Relaxed structures from a DFT study of interstitial Si inside the layer in free-standing monolayer 2H-MoS2

They can include metastable forms and reference structures, such as a clean host or a free molecule. Learned potentials proposed many of the starting structures, and made any amorphous part.

A slab (Mo36S72Si, charge +2, net moment 2 μB), relaxed in HSE06:
109
Lattice="18.902 0 0 -9.451 16.3696 0 0 0 19" pbc="T T F"
S 0.048 2.173 7.745
S 7.551 15.246 7.736
S -7.598 15.326 7.775
S 15.706 1.846 7.946
S 3.202 1.845 7.988
S 6.326 1.83 8.005
S 9.448 1.822 8.012
S 12.569 1.825 7.988
S -1.605 4.605 7.976
S 1.616 4.618 7.987
S 4.749 4.565 8.008
S 7.881 4.551 8.017
S 11.016 4.551 8.007
S 14.154 4.568 7.984
S -3.155 7.293 7.997
S 0.004 7.297 8.001
S 3.16 7.29 8.016
S 6.303 7.272 8.019
S 9.448 7.266 8.011
S 12.597 7.274 8.003
S -4.714 9.991 7.999
S -1.57 10.006 8.009
S 1.575 10.004 8.016
S 4.716 9.987 8.015
S 7.868 9.972 7.999
S 11.03 9.974 7.992
S -6.268 12.679 7.98
S -3.133 12.724 8.001
S 0.001 12.729 8.013
S 3.132 12.719 8.003
S 6.259 12.66 7.983
S 9.455 12.676 7.965
S -4.657 15.459 7.986
S -1.56 15.459 8.009
S 1.556 15.457 8.006
S 4.651 15.458 7.978
Mo 18.827 0.01 8.274
Mo 12.58 0.008 9.544
Mo 15.72 0.015 9.48
Mo 4.749 2.742 9.549
Mo 14.159 2.737 9.519
Mo 17.298 2.749 9.482
Mo 1.601 2.774 9.506
Mo 0.001 5.47 9.535
Mo 15.735 5.472 9.536
Mo 9.45 10.889 9.533
Mo 12.607 10.891 9.541
Mo -4.716 13.636 9.536
Mo 4.713 13.634 9.535
Mo 7.863 13.598 9.489
Mo 11.041 13.603 9.498
Mo -6.252 16.366 9.512
Mo 6.321 0.007 9.554
Mo 9.452 0.003 9.563
Mo 7.884 2.733 9.566
Mo 11.021 2.734 9.556
Mo 3.169 5.471 9.56
Mo 6.31 5.46 9.57
Mo 9.453 5.456 9.565
Mo 12.594 5.459 9.551
Mo -1.577 8.187 9.555
Mo 1.576 8.188 9.564
Mo 4.73 8.183 9.572
Mo 7.878 8.175 9.564
Mo 11.026 8.176 9.556
Mo 14.174 8.183 9.553
Mo -3.149 10.91 9.555
Mo 0 10.913 9.565
Mo 3.149 10.911 9.565
Mo 6.298 10.888 9.554
Mo -1.572 13.641 9.56
Mo 1.573 13.641 9.561
Si 0.012 0.001 10.641
S 15.749 1.825 11.031
S 9.456 12.727 11.042
S 3.153 1.819 11.055
S 6.309 1.825 11.111
S 9.457 1.822 11.114
S 12.604 1.828 11.093
S -1.594 4.546 11.059
S 4.737 4.548 11.115
S 7.884 4.549 11.119
S 11.029 4.548 11.11
S 14.171 4.543 11.088
S 1.584 4.562 11.081
S -3.155 7.274 11.101
S -0.005 7.271 11.103
S 3.153 7.28 11.118
S 6.307 7.275 11.122
S 9.456 7.272 11.114
S 12.601 7.272 11.106
S -4.726 9.998 11.102
S -1.578 10.002 11.109
S 1.574 10.004 11.116
S 4.726 10.002 11.117
S 7.885 9.997 11.106
S 11.024 9.996 11.096
S -6.304 12.711 11.068
S -3.154 12.731 11.102
S 0 12.733 11.113
S 3.155 12.737 11.106
S 6.303 12.722 11.073
S -4.705 15.463 11.08
S -1.569 15.46 11.111
S 1.576 15.464 11.109
S 4.723 15.474 11.063
S 7.701 15.361 11.248
S -0.007 2.028 11.255
S -7.693 15.349 11.264

A slab (Mo36S72Si, charge +1, net moment 1 μB), relaxed in HSE06:
109
Lattice="18.902 0 0 -9.451 16.3696 0 0 0 19" pbc="T T F"
S 0.035 2.22 7.705
S -7.515 15.291 7.708
S 7.622 15.311 7.925
S 3.201 1.848 7.988
S 6.333 1.83 8.024
S 9.455 1.821 8.046
S 12.577 1.819 8.038
S 15.704 1.829 8.007
S 11.02 4.549 8.041
S -1.605 4.608 7.994
S 1.619 4.629 7.997
S 4.752 4.569 8.024
S 7.885 4.552 8.044
S 14.157 4.562 8.019
S -3.153 7.294 8.022
S 0.005 7.303 8.021
S 3.162 7.297 8.039
S 6.304 7.277 8.047
S 9.449 7.269 8.041
S 12.599 7.274 8.032
S -4.711 9.992 8.022
S -1.566 10.009 8.034
S 1.578 10.01 8.045
S 4.715 9.994 8.049
S 7.864 9.982 8.039
S 11.029 9.979 8.02
S -6.263 12.675 7.994
S -3.124 12.722 8.021
S 0.007 12.731 8.045
S 6.263 12.679 8.039
S 9.437 12.684 8.008
S -4.634 15.456 7.997
S -1.551 15.459 8.038
S 1.562 15.455 8.049
S 4.662 15.453 8.039
S 3.139 12.725 8.053
Mo 0.078 0.048 8.278
Mo -1.593 2.757 9.504
Mo 1.593 2.782 9.497
Mo 0.004 5.476 9.55
Mo -7.86 13.611 9.505
Mo -4.707 13.635 9.55
Mo -6.246 16.358 9.497
Mo 6.325 0.008 9.575
Mo 9.452 0.003 9.598
Mo 12.577 0 9.596
Mo 15.687 0.019 9.57
Mo 4.747 2.74 9.558
Mo 7.884 2.734 9.591
Mo 11.022 2.734 9.593
Mo 14.162 2.743 9.566
Mo -3.162 5.476 9.562
Mo 3.17 5.474 9.575
Mo 6.31 5.46 9.592
Mo 9.454 5.458 9.594
Mo 12.597 5.461 9.582
Mo -4.724 8.186 9.578
Mo -1.574 8.19 9.577
Mo 1.576 8.19 9.588
Mo 4.729 8.184 9.599
Mo 7.879 8.177 9.594
Mo 11.028 8.178 9.583
Mo -6.29 10.893 9.562
Mo -3.145 10.911 9.577
Mo 0.001 10.913 9.593
Mo 3.147 10.908 9.602
Mo 6.289 10.891 9.597
Mo 9.457 10.892 9.567
Mo -1.571 13.639 9.587
Mo 1.57 13.64 9.602
Mo 4.714 13.634 9.595
Mo 7.86 13.574 9.571
Si 0.005 0.003 10.628
S 3.139 1.813 11.045
S 6.299 1.826 11.129
S 9.451 1.825 11.146
S 12.602 1.832 11.136
S 15.757 1.843 11.08
S -1.584 4.55 11.079
S 4.732 4.542 11.129
S 7.881 4.55 11.143
S 1.584 4.556 11.09
S 11.03 4.553 11.141
S 14.177 4.555 11.122
S -3.15 7.278 11.124
S -0.004 7.27 11.124
S 3.15 7.275 11.139
S 6.306 7.272 11.146
S 9.459 7.275 11.141
S 12.605 7.277 11.132
S -4.723 10.002 11.124
S -1.579 10.001 11.133
S 1.569 9.999 11.146
S 7.888 9.996 11.137
S 11.034 9.999 11.122
S -6.302 12.722 11.08
S -3.157 12.731 11.123
S -0.007 12.729 11.146
S 6.293 12.702 11.136
S 9.475 12.724 11.081
S -4.714 15.463 11.09
S -1.576 15.46 11.138
S 4.697 15.468 11.135
S 4.72 9.993 11.153
S 3.146 12.729 11.15
S 1.564 15.461 11.152
S 0.003 2.029 11.257
S -7.692 15.358 11.257
S 7.713 15.366 11.295

A slab (Mo36S72Si, charge +2, net moment 2 μB), relaxed in rev-vdW-DF2:
109
Lattice="19.0201 0 0 -9.5101 16.4719 0 0 0 19" pbc="T T F"
S -0.008 2.259 7.699
S 7.549 15.349 7.698
S -7.702 15.428 7.944
S 3.223 1.849 7.988
S 6.368 1.837 8.023
S 9.507 1.834 8.03
S 12.648 1.843 8.003
S 15.805 1.856 7.957
S 4.782 4.594 8.015
S 7.933 4.579 8.033
S 11.085 4.581 8.029
S 14.238 4.597 8.003
S -1.625 4.666 7.975
S 1.631 4.656 7.983
S -3.182 7.344 8.023
S 3.18 7.342 8.022
S 6.345 7.318 8.03
S 9.511 7.312 8.033
S 12.675 7.321 8.03
S 0 7.353 8.012
S 4.742 10.048 8.022
S 7.922 10.033 8.015
S 11.103 10.038 8.023
S -4.748 10.056 8.033
S -1.587 10.073 8.034
S 1.579 10.07 8.029
S 6.293 12.732 7.984
S -6.304 12.759 8.017
S -3.158 12.805 8.036
S -0.007 12.81 8.034
S 3.142 12.796 8.012
S 9.519 12.756 7.988
S 4.657 15.546 7.975
S -4.691 15.552 8.017
S -1.573 15.556 8.033
S 1.56 15.555 8.023
Mo 18.903 0.066 8.191
Mo -1.595 2.797 9.489
Mo 1.608 2.787 9.507
Mo 7.901 13.687 9.507
Mo 6.291 16.455 9.489
Mo 3.232 0.022 9.572
Mo 6.36 0.008 9.599
Mo 9.51 0.006 9.604
Mo 12.658 0.012 9.577
Mo 4.775 2.761 9.577
Mo 7.933 2.751 9.604
Mo 11.09 2.751 9.596
Mo 14.247 2.755 9.555
Mo -0.001 5.509 9.557
Mo 3.191 5.509 9.581
Mo 6.349 5.495 9.601
Mo 9.511 5.49 9.606
Mo 12.673 5.493 9.596
Mo 15.829 5.503 9.576
Mo -1.587 8.24 9.596
Mo 1.586 8.24 9.595
Mo 4.76 8.233 9.601
Mo 7.926 8.226 9.601
Mo 11.094 8.226 9.604
Mo 14.259 8.233 9.604
Mo -3.171 10.978 9.608
Mo -0.002 10.982 9.605
Mo 3.167 10.978 9.595
Mo 6.335 10.954 9.582
Mo 9.507 10.956 9.577
Mo 12.683 10.96 9.599
Mo -4.748 13.723 9.595
Mo -1.583 13.729 9.608
Mo 1.581 13.727 9.597
Mo 4.739 13.718 9.558
Mo 11.107 13.662 9.572
Si 19.007 0.007 10.571
S 15.869 1.82 11.062
S 3.16 1.855 11.11
S -1.596 4.576 11.109
S 1.594 4.58 11.112
S 6.341 12.802 11.113
S 9.483 12.807 11.11
S 4.75 15.566 11.109
S 6.342 1.844 11.167
S 9.515 1.836 11.175
S 12.688 1.839 11.151
S 4.761 4.578 11.161
S 7.929 4.578 11.177
S 11.096 4.575 11.172
S 14.261 4.564 11.151
S -3.172 7.316 11.165
S 0 7.313 11.156
S 3.172 7.323 11.166
S 6.343 7.319 11.175
S 9.51 7.316 11.176
S 12.678 7.314 11.175
S -4.756 10.057 11.177
S -1.584 10.062 11.175
S 1.586 10.065 11.17
S 4.754 10.064 11.166
S 7.926 10.059 11.161
S 11.085 10.057 11.167
S -6.337 12.786 11.157
S -3.17 12.811 11.175
S 0.004 12.813 11.175
S 3.177 12.815 11.156
S -4.731 15.567 11.157
S -1.577 15.562 11.177
S 1.588 15.561 11.165
S -0.004 2.035 11.27
S -7.773 15.469 11.302
S 7.746 15.458 11.27

A slab (Mo36S72Si, charge +1, net moment 3 μB), relaxed in rev-vdW-DF2:
109
Lattice="19.0201 0 0 -9.5101 16.4719 0 0 0 19" pbc="T T F"
S 0 2.203 7.734
S -7.602 15.37 7.734
S 7.602 15.37 7.734
S 6.366 1.838 7.981
S 9.51 1.833 7.997
S 12.654 1.838 7.981
S 3.209 1.852 7.951
S 15.812 1.852 7.951
S 4.774 4.594 7.981
S 7.932 4.579 7.997
S 11.088 4.579 7.997
S 14.246 4.594 7.982
S -1.62 4.651 7.962
S 1.62 4.651 7.962
S -3.177 7.34 7.993
S 0 7.348 7.987
S 3.177 7.34 7.993
S 6.342 7.32 7.997
S 9.51 7.313 7.997
S 12.678 7.32 7.997
S 7.919 10.04 7.981
S 11.101 10.04 7.981
S -4.742 10.051 7.993
S -1.581 10.068 7.999
S 1.581 10.068 7.999
S 4.742 10.051 7.993
S -6.292 12.744 7.962
S 6.292 12.744 7.962
S -3.147 12.798 7.987
S 0 12.807 7.999
S 3.147 12.798 7.987
S 9.51 12.767 7.951
S -4.672 15.549 7.962
S 4.672 15.549 7.962
S -1.565 15.553 7.993
S 1.565 15.553 7.993
Mo 0 0 8.225
Mo -1.603 2.79 9.491
Mo 1.603 2.79 9.491
Mo 4.771 2.754 9.536
Mo 14.249 2.754 9.536
Mo 0 5.511 9.538
Mo 9.51 10.963 9.536
Mo -7.895 13.688 9.491
Mo -4.737 13.716 9.538
Mo 4.737 13.716 9.538
Mo 7.895 13.689 9.491
Mo -6.292 16.465 9.491
Mo 6.292 16.465 9.491
Mo 6.364 0.005 9.553
Mo 9.51 0.003 9.569
Mo 12.656 0.005 9.553
Mo 7.931 2.75 9.565
Mo 11.089 2.75 9.565
Mo 3.186 5.509 9.553
Mo 6.347 5.493 9.565
Mo 9.51 5.491 9.569
Mo 12.673 5.493 9.565
Mo 15.834 5.509 9.553
Mo -1.586 8.241 9.567
Mo 1.586 8.241 9.567
Mo 4.758 8.234 9.569
Mo 7.926 8.229 9.565
Mo 11.094 8.229 9.565
Mo 14.262 8.234 9.569
Mo -3.166 10.978 9.567
Mo 0 10.981 9.572
Mo 3.166 10.978 9.567
Mo 6.332 10.958 9.553
Mo 12.688 10.958 9.553
Mo -1.58 13.725 9.567
Mo 1.58 13.725 9.567
Si 0 0 10.585
S 3.163 1.826 11.058
S 6.338 1.837 11.124
S 9.51 1.834 11.138
S 12.682 1.837 11.124
S 15.858 1.826 11.058
S -1.597 4.585 11.093
S 1.597 4.585 11.093
S 4.76 4.571 11.124
S 7.927 4.576 11.138
S 11.093 4.576 11.138
S 14.26 4.571 11.124
S -3.173 7.323 11.136
S 0 7.319 11.13
S 3.173 7.323 11.136
S 6.344 7.319 11.138
S 9.51 7.319 11.138
S 12.676 7.319 11.138
S -4.754 10.063 11.136
S -1.585 10.066 11.14
S 1.585 10.066 11.14
S 4.754 10.063 11.136
S 7.932 10.064 11.124
S 11.088 10.064 11.124
S -6.338 12.797 11.093
S -3.172 12.813 11.13
S 0 12.812 11.14
S 3.172 12.813 11.13
S 6.338 12.797 11.093
S 9.51 12.82 11.058
S -4.741 15.563 11.093
S -1.582 15.558 11.136
S 1.582 15.558 11.136
S 4.741 15.562 11.093
S 0 2.034 11.266
S -7.749 15.455 11.266
S 7.749 15.455 11.266

A slab (Mo36S72Si, net moment 2 μB), relaxed in rev-vdW-DF2:
109
Lattice="19.0201 0 0 -9.5101 16.4719 0 0 0 19" pbc="T T F"
S 0 2.177 7.714
S -7.624 15.383 7.712
S 7.624 15.384 7.711
S 3.198 1.846 7.962
S 6.358 1.835 7.974
S 9.51 1.831 7.984
S 12.662 1.835 7.973
S 15.822 1.847 7.96
S -1.612 4.634 7.959
S 1.612 4.633 7.959
S 4.768 4.588 7.974
S 7.929 4.578 7.985
S 11.091 4.578 7.985
S 14.252 4.589 7.974
S -3.174 7.337 7.979
S 0 7.34 7.975
S 3.174 7.337 7.979
S 6.341 7.32 7.984
S 9.51 7.316 7.984
S 12.68 7.32 7.984
S 7.92 10.048 7.972
S 11.1 10.048 7.973
S -4.743 10.054 7.978
S -1.582 10.068 7.981
S 1.581 10.068 7.981
S 4.743 10.054 7.977
S -6.303 12.758 7.957
S -3.153 12.801 7.974
S 0 12.807 7.98
S 3.153 12.801 7.972
S 6.304 12.758 7.955
S 9.51 12.778 7.959
S -4.691 15.552 7.958
S -1.569 15.552 7.978
S 1.569 15.552 7.977
S 4.691 15.552 7.956
Mo 0 -0.001 8.332
Mo 6.362 -0.001 9.542
Mo 12.658 -0.001 9.541
Mo -1.602 2.787 9.501
Mo 1.602 2.787 9.501
Mo 4.768 2.753 9.534
Mo 14.252 2.753 9.533
Mo -3.18 5.51 9.543
Mo 0 5.508 9.532
Mo 3.18 5.51 9.543
Mo 1.585 8.242 9.55
Mo -6.328 10.963 9.542
Mo -3.164 10.978 9.55
Mo 3.164 10.978 9.548
Mo 6.329 10.963 9.54
Mo 9.51 10.966 9.532
Mo -7.897 13.691 9.499
Mo -4.74 13.718 9.531
Mo -1.58 13.723 9.549
Mo 1.58 13.723 9.548
Mo 4.74 13.718 9.529
Mo 7.897 13.692 9.498
Mo -6.296 16.465 9.5
Mo 6.296 16.465 9.499
Mo 9.51 0 9.552
Mo 7.929 2.748 9.551
Mo 11.091 2.748 9.551
Mo 6.344 5.493 9.551
Mo 9.51 5.491 9.554
Mo 12.676 5.493 9.551
Mo -4.755 8.236 9.553
Mo -1.585 8.242 9.55
Mo 4.755 8.236 9.552
Mo 7.925 8.231 9.55
Mo 11.095 8.231 9.551
Mo 0 10.981 9.552
Si 0 -0.001 10.663
S 3.166 1.827 11.063
S 6.34 1.833 11.113
S 9.51 1.831 11.121
S 12.68 1.832 11.112
S 15.854 1.827 11.061
S -1.597 4.591 11.092
S 1.597 4.591 11.092
S 4.757 4.575 11.113
S 7.926 4.576 11.122
S 11.094 4.576 11.122
S 14.263 4.574 11.113
S -3.17 7.327 11.12
S 0 7.322 11.115
S 3.17 7.327 11.12
S 6.341 7.321 11.121
S 9.51 7.32 11.121
S 12.679 7.32 11.121
S -4.75 10.064 11.12
S -1.583 10.068 11.122
S 1.584 10.068 11.121
S 4.75 10.064 11.118
S 7.927 10.065 11.111
S 11.093 10.065 11.112
S -6.333 12.793 11.09
S -3.169 12.811 11.114
S 0 12.81 11.12
S 3.169 12.811 11.113
S 6.333 12.794 11.089
S 9.509 12.817 11.06
S -4.735 15.559 11.091
S -1.58 15.554 11.119
S 1.581 15.554 11.119
S 4.736 15.559 11.089
S 0 2.047 11.289
S -7.737 15.447 11.289
S 7.736 15.447 11.288

A slab (Mo36S72Si, charge -1, net moment 1 μB), relaxed in rev-vdW-DF2:
109
Lattice="19.0201 0 0 -9.5101 16.4719 0 0 0 19" pbc="T T F"
S -0.008 2.197 7.692
S -7.609 15.365 7.69
S 7.67 15.41 7.728
S 1.6 4.65 7.941
S -4.682 15.532 7.941
S 3.167 1.828 7.979
S 6.342 1.829 7.971
S 9.506 1.829 7.981
S 12.665 1.833 7.973
S 15.827 1.846 7.96
S -1.615 4.639 7.958
S 4.755 4.578 7.971
S 7.922 4.574 7.983
S 11.089 4.576 7.983
S 14.255 4.588 7.975
S -3.173 7.34 7.977
S -0.001 7.349 7.971
S 3.172 7.341 7.975
S 6.337 7.318 7.981
S 9.508 7.315 7.983
S 12.679 7.321 7.985
S -4.739 10.054 7.977
S -1.578 10.07 7.979
S 1.584 10.073 7.977
S 4.746 10.06 7.974
S 7.92 10.052 7.972
S 11.101 10.052 7.975
S -6.299 12.753 7.958
S -3.146 12.796 7.971
S 0.005 12.807 7.977
S 3.16 12.806 7.971
S 6.313 12.769 7.952
S 9.512 12.784 7.96
S -1.567 15.548 7.975
S 1.575 15.552 7.975
S 4.704 15.555 7.953
Mo 0.048 0.026 8.321
Mo 4.751 2.743 9.532
Mo 7.92 2.741 9.546
Mo 11.088 2.745 9.548
Mo -1.6 2.79 9.499
Mo 1.557 2.825 9.491
Mo 14.254 2.751 9.532
Mo -3.178 5.518 9.542
Mo 0.002 5.52 9.528
Mo 3.17 5.512 9.536
Mo 6.334 5.489 9.546
Mo 12.675 5.492 9.55
Mo -1.584 8.247 9.549
Mo 1.584 8.249 9.546
Mo 4.753 8.239 9.548
Mo 7.921 8.23 9.547
Mo 11.094 8.231 9.55
Mo -6.321 10.96 9.542
Mo -3.159 10.976 9.549
Mo 0.004 10.984 9.549
Mo 3.167 10.981 9.545
Mo 6.329 10.969 9.538
Mo 9.51 10.97 9.532
Mo -7.892 13.692 9.498
Mo -4.728 13.713 9.528
Mo -1.574 13.719 9.546
Mo 1.584 13.724 9.545
Mo 4.748 13.722 9.527
Mo 7.902 13.695 9.5
Mo -6.285 16.407 9.491
Mo -3.151 16.461 9.537
Mo 0.002 16.469 9.548
Mo 3.154 16.468 9.539
Mo 6.302 16.469 9.5
Mo 9.505 5.488 9.551
Mo -4.753 8.237 9.553
Si 0.047 0.025 10.627
S 3.134 1.809 11.041
S 6.327 1.825 11.107
S 9.505 1.828 11.116
S 12.68 1.83 11.108
S 15.857 1.831 11.064
S -1.597 4.598 11.089
S 1.591 4.604 11.095
S 4.744 4.567 11.106
S 7.917 4.571 11.115
S 11.091 4.573 11.117
S 14.265 4.574 11.11
S -3.168 7.331 11.121
S 0.001 7.33 11.113
S 3.168 7.329 11.114
S 6.336 7.317 11.116
S 9.506 7.319 11.117
S 12.678 7.32 11.119
S -4.745 10.063 11.121
S -1.578 10.07 11.12
S 1.587 10.071 11.118
S 4.752 10.067 11.115
S 7.925 10.066 11.108
S 11.094 10.067 11.11
S -6.326 12.79 11.089
S -3.161 12.808 11.113
S 0.006 12.811 11.118
S 3.175 12.815 11.109
S 6.338 12.8 11.09
S 9.514 12.818 11.063
S -4.727 15.547 11.095
S -1.578 15.551 11.114
S 1.584 15.553 11.115
S 4.745 15.561 11.09
S -0.007 2.061 11.309
S -7.727 15.434 11.31
S 7.772 15.468 11.272

A slab (Mo36S72Si, charge -2), relaxed in rev-vdW-DF2:
109
Lattice="19.0201 0 0 -9.5101 16.4719 0 0 0 19" pbc="T T F"
S 0 2.173 7.697
S -7.63 15.386 7.697
S 7.632 15.387 7.698
S -1.606 4.641 7.944
S 1.605 4.642 7.944
S -6.294 12.761 7.944
S 6.295 12.762 7.944
S -4.689 15.542 7.943
S 4.689 15.542 7.944
S 3.172 1.832 7.975
S 6.345 1.828 7.975
S 9.51 1.828 7.982
S 12.675 1.828 7.975
S 15.847 1.832 7.975
S 4.755 4.582 7.975
S 7.925 4.576 7.984
S 11.095 4.576 7.984
S 14.265 4.582 7.975
S -3.17 7.339 7.974
S 0 7.344 7.97
S 3.17 7.339 7.974
S 6.338 7.322 7.982
S 9.51 7.32 7.984
S 12.682 7.322 7.982
S -4.74 10.057 7.974
S -1.579 10.07 7.975
S 1.579 10.07 7.975
S 4.74 10.057 7.974
S 7.92 10.062 7.975
S 11.1 10.062 7.975
S -3.151 12.801 7.97
S 0 12.805 7.975
S 3.151 12.801 7.97
S 9.51 12.807 7.975
S -1.569 15.548 7.974
S 1.57 15.548 7.974
Mo 0.001 0.003 8.313
Mo 4.754 2.745 9.534
Mo 7.925 2.742 9.547
Mo 11.095 2.742 9.547
Mo 14.266 2.745 9.534
Mo -1.573 2.814 9.497
Mo 1.572 2.814 9.497
Mo -3.168 5.517 9.539
Mo 0 5.514 9.527
Mo 3.167 5.516 9.539
Mo 6.337 5.492 9.547
Mo 12.683 5.493 9.548
Mo -4.751 8.239 9.549
Mo -1.583 8.248 9.545
Mo 1.583 8.248 9.545
Mo 4.751 8.239 9.548
Mo 7.922 8.237 9.548
Mo 11.098 8.237 9.548
Mo -6.317 10.971 9.539
Mo -3.159 10.977 9.545
Mo 0 10.982 9.547
Mo 3.159 10.977 9.545
Mo 6.317 10.971 9.539
Mo 9.51 10.981 9.534
Mo -7.861 13.703 9.497
Mo -4.736 13.716 9.527
Mo -1.576 13.719 9.545
Mo 1.576 13.72 9.545
Mo 4.736 13.716 9.527
Mo 7.862 13.703 9.497
Mo -6.288 16.427 9.496
Mo 6.288 16.428 9.497
Mo -3.149 16.457 9.538
Mo 0 16.467 9.548
Mo 3.15 16.457 9.538
Mo 9.51 5.491 9.55
Si 0.001 0.001 10.601
S 3.144 1.815 11.054
S 6.331 1.824 11.106
S 9.51 1.828 11.115
S 12.689 1.824 11.106
S 15.875 1.816 11.054
S -1.593 4.601 11.097
S 1.592 4.601 11.097
S 4.745 4.571 11.106
S 7.922 4.574 11.114
S 11.098 4.574 11.114
S 14.275 4.571 11.107
S -3.166 7.33 11.116
S 0 7.326 11.11
S 3.166 7.33 11.116
S 6.338 7.322 11.115
S 9.51 7.324 11.114
S 12.682 7.322 11.116
S -4.745 10.066 11.116
S -1.581 10.069 11.118
S 1.581 10.069 11.118
S 4.746 10.066 11.116
S 7.924 10.076 11.107
S 11.096 10.076 11.107
S -6.323 12.793 11.096
S -3.166 12.809 11.109
S 0 12.807 11.118
S 3.166 12.81 11.109
S 6.323 12.793 11.096
S 9.51 12.84 11.054
S -1.579 15.549 11.115
S 1.58 15.549 11.115
S -4.73 15.551 11.096
S 4.731 15.552 11.096
S 0 2.042 11.303
S -7.742 15.451 11.302
S 7.743 15.451 11.303
